Relaxed surfaces of Sc5Ge2Te2 (Cmce)

Miller indices refer to the conventional cell with roughly a = 14.4 Å, b = 7.4 Å, c = 7.4 Å. A slab's termination, or an adsorbate's site, needn't be the most stable one. Unless it was free, the lattice is the bulk crystal's, which may come from another functional.

A (100) slab (4 Ge, 10 Sc and 4 Te atoms), relaxed in RPBE:
18
Lattice="7.4892 0 0 0 7.5139 0 0 0 20.8481" pbc="T T F"
Te 3.745 0 7.369
Te 0 3.757 7.369
Sc 1.265 1.27 8.642
Sc 5.01 2.487 8.642
Sc 2.479 5.027 8.642
Sc 6.224 6.244 8.642
Sc 3.745 0 10.424
Ge 6.478 1.014 10.424
Ge 2.733 2.743 10.424
Sc 0 3.757 10.424
Ge 4.756 4.771 10.424
Ge 1.012 6.5 10.424
Sc 1.265 1.27 12.206
Sc 5.01 2.487 12.206
Sc 2.479 5.027 12.206
Sc 6.224 6.244 12.206
Te 3.745 0 13.479
Te 0 3.757 13.479

A (100) slab with O added as an adsorbate (4 Ge, 1 O, 10 Sc and 4 Te atoms), relaxed in RPBE with the first 12 atoms held:
19
Lattice="7.4892 0 0 0 7.5139 0 0 0 20.8481" pbc="T T F"
Te 3.745 0 6.119
Te 0 3.757 6.119
Sc 1.265 1.27 7.392
Sc 5.01 2.487 7.392
Sc 2.479 5.027 7.392
Sc 6.224 6.244 7.392
Sc 3.745 0 9.174
Ge 6.478 1.014 9.174
Ge 2.733 2.743 9.174
Sc 0 3.757 9.174
Ge 4.756 4.771 9.174
Ge 1.012 6.5 9.174
Sc 1.236 1.24 10.942
Sc 6.255 6.275 10.941
Sc 4.858 2.637 11.172
Sc 2.629 4.876 11.17
Te 0 3.757 12.215
O 3.742 3.757 12.231
Te 3.745 7.513 12.215

A (100) slab with O added as an adsorbate (4 Ge, 1 O, 10 Sc and 4 Te atoms), relaxed in RPBE with the first 12 atoms held:
19
Lattice="7.4892 0 0 0 7.5139 0 0 0 20.8481" pbc="T T F"
Te 3.745 0 6.119
Te 0 3.757 6.119
Sc 1.265 1.27 7.392
Sc 5.01 2.487 7.392
Sc 2.479 5.027 7.392
Sc 6.224 6.244 7.392
Sc 3.745 0 9.174
Ge 6.478 1.014 9.174
Ge 2.733 2.743 9.174
Sc 0 3.757 9.174
Ge 4.756 4.771 9.174
Ge 1.012 6.5 9.174
Sc 2.519 4.985 10.882
Sc 1.133 1.18 11.075
Sc 6.314 6.379 11.077
Sc 5.579 1.91 11.522
O 6.953 0.539 12.088
Te 0.13 3.937 12.296
Te 3.561 7.376 12.298
